Relaxed crystal structures

La2MgNiO6 (R-3), relaxed in PBE:
{"group": "R-3", "cell": {"a": 5.541, "c": 13.234}, "sites": [["La", "6c", 0, 0, 0.2486], ["Ni", "3a", 0, 0, 0], ["Mg", "3b", 0, 0, 0.5], ["O", "18f", 0.5676, 0.0158, 0.252]]}

LiLa2VO6 (P21/c), relaxed in PBE:
{"group": "P2_1/n", "cell": {"a": 5.515, "b": 5.626, "c": 7.779, "beta": 90.13}, "sites": [["La", "4e", 0.9926, 0.0473, 0.2489], ["V", "2b", 0.5, 0, 0], ["Li", "2c", 0.5, 0, 0.5], ["O", "4e", 0.0767, 0.48, 0.2638], ["O", "4e", 0.6911, 0.2759, 0.0425], ["O", "4e", 0.725, 0.3074, 0.4609]]}

BaLa2NiO5 (P4/mbm), relaxed in PBE:
{"group": "P4/mbm", "cell": {"a": 6.881, "c": 5.761}, "sites": [["La", "4h", 0.1762, 0.6762, 0.5], ["Ba", "2a", 0, 0, 0], ["Ni", "2d", 0, 0.5, 0], ["O", "2b", 0, 0, 0.5], ["O", "8k", 0.3655, 0.8655, 0.2349]]}

La2Ni2O5 (P42/m), relaxed in PBE:
{"group": "P4_2/m", "cell": {"a": 6.667, "c": 5.414}, "sites": [["La", "4j", 0.2682, 0.1118, 0], ["Ni", "4j", 0.3285, 0.5882, 0], ["O", "8k", 0.222, 0.4139, 0.2559], ["O", "2e", 0, 0, 0.25]]}

CaLa2NiO6 (P21/c), relaxed in PBE:
{"group": "P2_1/n", "cell": {"a": 5.636, "b": 5.782, "c": 8.048, "beta": 90.86}, "sites": [["La", "4e", 0.9861, 0.0483, 0.2497], ["Ni", "2b", 0.5, 0, 0], ["Ca", "2c", 0.5, 0, 0.5], ["O", "4e", 0.094, 0.4685, 0.2738], ["O", "4e", 0.6827, 0.2708, 0.0552], ["O", "4e", 0.7292, 0.3126, 0.4529]]}

Na2LaSbO (P4/mmm), relaxed in PBE:
{"group": "P4/mmm", "cell": {"a": 4.812, "c": 4.836}, "sites": [["O", "1a", 0, 0, 0], ["La", "1b", 0, 0, 0.5], ["Na", "2f", 0, 0.5, 0], ["Sb", "1d", 0.5, 0.5, 0.5]]}

La2CoScO6 (P21/c), relaxed in PBE:
{"group": "P2_1/n", "cell": {"a": 5.572, "b": 5.583, "c": 7.874, "beta": 90.32}, "sites": [["La", "4e", 0.9927, 0.0321, 0.2512], ["Co", "2b", 0.5, 0, 0], ["Sc", "2c", 0.5, 0, 0.5], ["O", "4e", 0.0741, 0.4861, 0.2592], ["O", "4e", 0.7076, 0.2747, 0.0397], ["O", "4e", 0.7271, 0.2907, 0.4604]]}
